Relaxed structures from a DFT study of AlI4 adsorbed on Al-terminated θ-CuAl2(001)

They can include metastable forms and reference structures, such as a clean host or a free molecule. Learned potentials proposed many of the starting structures, and made any amorphous part.

A slab (Al65Cu24I4), relaxed in rev-vdW-DF2 with the first 48 atoms held:
93
Lattice="12.0884 0 0 0 12.0884 0 0 0 25" pbc="T T F"
Al 3.979 0.957 6
Al 10.023 0.957 6
Al 0.957 2.065 6
Al 7.001 2.065 6
Al 5.088 3.979 6
Al 11.132 3.979 6
Al 2.065 5.088 6
Al 8.11 5.088 6
Al 3.979 7.001 6
Al 10.023 7.001 6
Al 0.957 8.11 6
Al 7.001 8.11 6
Al 5.088 10.023 6
Al 11.132 10.023 6
Al 2.065 11.132 6
Al 8.11 11.132 6
Cu 0 0 7.218
Cu 6.044 0 7.218
Cu 3.022 3.022 7.218
Cu 9.066 3.022 7.218
Cu 0 6.044 7.218
Cu 6.044 6.044 7.218
Cu 3.022 9.066 7.218
Cu 9.066 9.066 7.218
Al 2.065 0.957 8.435
Al 8.11 0.957 8.435
Al 5.088 2.065 8.435
Al 11.132 2.065 8.435
Al 0.957 3.979 8.435
Al 7.001 3.979 8.435
Al 3.979 5.088 8.435
Al 10.023 5.088 8.435
Al 2.065 7.001 8.435
Al 8.11 7.001 8.435
Al 5.088 8.11 8.435
Al 11.132 8.11 8.435
Al 0.957 10.023 8.435
Al 7.001 10.023 8.435
Al 3.979 11.132 8.435
Al 10.023 11.132 8.435
Cu 0 0 9.653
Cu 6.044 0 9.653
Cu 3.022 3.022 9.653
Cu 9.066 3.022 9.653
Cu 0 6.044 9.653
Cu 6.044 6.044 9.653
Cu 3.022 9.066 9.653
Cu 9.066 9.066 9.653
Al 3.966 0.929 10.791
Al 10.009 0.941 10.794
Al 0.94 2.052 10.841
Al 5.109 3.964 10.802
Al 11.12 3.961 10.839
Al 2.071 5.092 10.823
Al 8.109 5.098 10.792
Al 3.978 7 10.814
Al 9.995 6.988 10.791
Al 0.941 8.13 10.803
Al 7.015 8.13 10.848
Al 5.109 10.038 10.845
Al 2.076 11.13 10.792
Al 8.132 11.154 10.807
Al 7.012 2.06 10.858
Al 11.125 10.033 10.858
Cu 6.04 0.034 12.111
Cu 2.998 3 12.132
Cu 9.039 3.019 12.141
Cu 12.068 6.019 12.13
Cu 6.063 6.08 12.133
Cu 3.057 9.085 12.134
Cu 9.098 9.059 12.111
Cu 12.086 12.059 12.143
Al 2.227 0.766 13.038
Al 9.838 5.244 13.037
Al 5.187 8.209 13.042
Al 5.101 2.109 13.101
Al 0.854 3.875 13.084
Al 6.954 3.995 13.113
Al 3.955 5.107 13.097
Al 2.087 6.974 13.096
Al 11.171 8.117 13.102
Al 0.968 9.97 13.11
Al 7.098 10.12 13.106
Al 11.077 2.01 13.154
Al 8.118 0.952 13.275
Al 10.025 11.13 13.281
Al 8.001 7.16 13.412
Al 4.147 11.019 13.411
Al 7.592 10.617 15.546
I 7.539 1.329 16.007
I 10.391 10.532 16.01
I 7.572 7.594 16.058
I 4.589 10.619 16.066

A slab (Al65Cu24I4), relaxed in rev-vdW-DF2 with the first 48 atoms held:
93
Lattice="12.0884 0 0 0 12.0884 0 0 0 25" pbc="T T F"
Al 3.979 0.957 6
Al 10.023 0.957 6
Al 0.957 2.065 6
Al 7.001 2.065 6
Al 5.088 3.979 6
Al 11.132 3.979 6
Al 2.065 5.088 6
Al 8.11 5.088 6
Al 3.979 7.001 6
Al 10.023 7.001 6
Al 0.957 8.11 6
Al 7.001 8.11 6
Al 5.088 10.023 6
Al 11.132 10.023 6
Al 2.065 11.132 6
Al 8.11 11.132 6
Cu 0 0 7.218
Cu 6.044 0 7.218
Cu 3.022 3.022 7.218
Cu 9.066 3.022 7.218
Cu 0 6.044 7.218
Cu 6.044 6.044 7.218
Cu 3.022 9.066 7.218
Cu 9.066 9.066 7.218
Al 2.065 0.957 8.435
Al 8.11 0.957 8.435
Al 5.088 2.065 8.435
Al 11.132 2.065 8.435
Al 0.957 3.979 8.435
Al 7.001 3.979 8.435
Al 3.979 5.088 8.435
Al 10.023 5.088 8.435
Al 2.065 7.001 8.435
Al 8.11 7.001 8.435
Al 5.088 8.11 8.435
Al 11.132 8.11 8.435
Al 0.957 10.023 8.435
Al 7.001 10.023 8.435
Al 3.979 11.132 8.435
Al 10.023 11.132 8.435
Cu 0 0 9.653
Cu 6.044 0 9.653
Cu 3.022 3.022 9.653
Cu 9.066 3.022 9.653
Cu 0 6.044 9.653
Cu 6.044 6.044 9.653
Cu 3.022 9.066 9.653
Cu 9.066 9.066 9.653
Al 3.967 0.925 10.792
Al 9.983 0.926 10.778
Al 0.935 2.06 10.835
Al 7.002 2.066 10.845
Al 5.105 3.96 10.773
Al 11.124 3.972 10.834
Al 2.08 5.099 10.817
Al 8.122 5.121 10.793
Al 3.993 7.006 10.836
Al 10.013 7.003 10.813
Al 0.961 8.117 10.829
Al 5.119 10.038 10.845
Al 11.138 10.014 10.83
Al 2.083 11.122 10.791
Al 8.084 11.11 10.849
Al 7 8.134 10.88
Cu 6.049 0.029 12.134
Cu 2.987 2.99 12.121
Cu 9.038 3.033 12.123
Cu 12.08 6.038 12.139
Cu 6.046 6.072 12.073
Cu 0.006 12.07 12.128
Cu 9.065 9.048 12.15
Cu 3.083 9.061 12.168
Al 2.224 0.757 13.024
Al 11.089 2.043 13.123
Al 5.091 2.124 13.08
Al 0.868 3.899 13.088
Al 6.936 4.005 13.073
Al 4.003 5.053 13.109
Al 9.89 5.214 13.064
Al 2.137 6.918 13.096
Al 11.18 8.148 13.117
Al 5.237 8.197 13.146
Al 0.976 9.993 13.123
Al 9.933 11.241 13.059
Al 8.063 1.051 13.298
Al 8.01 7.048 13.344
Al 7.179 10.201 13.334
Al 4.153 11.017 13.389
I 6.485 7.228 15.668
Al 7.233 10.878 15.823
I 7.612 1.526 15.98
I 4.484 10.912 16.154
I 8.502 10.105 17.872

A slab (Al65Cu24I4), relaxed in rev-vdW-DF2 with the first 48 atoms held:
93
Lattice="12.0884 0 0 0 12.0884 0 0 0 25" pbc="T T F"
Al 3.979 0.957 6
Al 10.023 0.957 6
Al 0.957 2.065 6
Al 7.001 2.065 6
Al 5.088 3.979 6
Al 11.132 3.979 6
Al 2.065 5.088 6
Al 8.11 5.088 6
Al 3.979 7.001 6
Al 10.023 7.001 6
Al 0.957 8.11 6
Al 7.001 8.11 6
Al 5.088 10.023 6
Al 11.132 10.023 6
Al 2.065 11.132 6
Al 8.11 11.132 6
Cu 0 0 7.218
Cu 6.044 0 7.218
Cu 3.022 3.022 7.218
Cu 9.066 3.022 7.218
Cu 0 6.044 7.218
Cu 6.044 6.044 7.218
Cu 3.022 9.066 7.218
Cu 9.066 9.066 7.218
Al 2.065 0.957 8.435
Al 8.11 0.957 8.435
Al 5.088 2.065 8.435
Al 11.132 2.065 8.435
Al 0.957 3.979 8.435
Al 7.001 3.979 8.435
Al 3.979 5.088 8.435
Al 10.023 5.088 8.435
Al 2.065 7.001 8.435
Al 8.11 7.001 8.435
Al 5.088 8.11 8.435
Al 11.132 8.11 8.435
Al 0.957 10.023 8.435
Al 7.001 10.023 8.435
Al 3.979 11.132 8.435
Al 10.023 11.132 8.435
Cu 0 0 9.653
Cu 6.044 0 9.653
Cu 3.022 3.022 9.653
Cu 9.066 3.022 9.653
Cu 0 6.044 9.653
Cu 6.044 6.044 9.653
Cu 3.022 9.066 9.653
Cu 9.066 9.066 9.653
Al 3.972 0.931 10.796
Al 9.988 0.939 10.778
Al 0.934 2.057 10.833
Al 5.107 3.967 10.764
Al 11.13 3.973 10.819
Al 2.082 5.092 10.814
Al 8.115 5.102 10.802
Al 3.994 6.99 10.829
Al 10 6.998 10.812
Al 0.96 8.113 10.829
Al 7.019 8.135 10.833
Al 5.117 10.04 10.83
Al 11.143 10.014 10.828
Al 2.085 11.126 10.788
Al 8.095 11.133 10.832
Al 7.01 2.085 10.877
Cu 2.971 2.989 12.115
Cu 9.05 3.042 12.091
Cu 0 6.042 12.134
Cu 6.08 6.062 12.143
Cu 3.063 9.051 12.141
Cu 9.073 9.081 12.143
Cu 0.005 12.072 12.127
Cu 6.043 0.052 12.158
Al 2.223 0.758 13.031
Al 5.103 2.198 13.023
Al 9.896 5.217 13.043
Al 5.269 8.272 13.005
Al 11.081 2.046 13.125
Al 0.86 3.9 13.086
Al 4.049 4.997 13.146
Al 2.178 6.879 13.08
Al 11.174 8.149 13.114
Al 0.976 9.99 13.121
Al 9.924 11.287 13.06
Al 7.056 4.035 13.252
Al 7.208 10.275 13.32
Al 8.059 1.107 13.365
Al 8.039 7.104 13.358
Al 4.122 11.004 13.384
I 7.666 2.605 15.707
Al 7.14 10.076 15.847
I 7.474 7.371 16.096
I 4.474 10.628 16.153
I 8.42 11.076 17.783
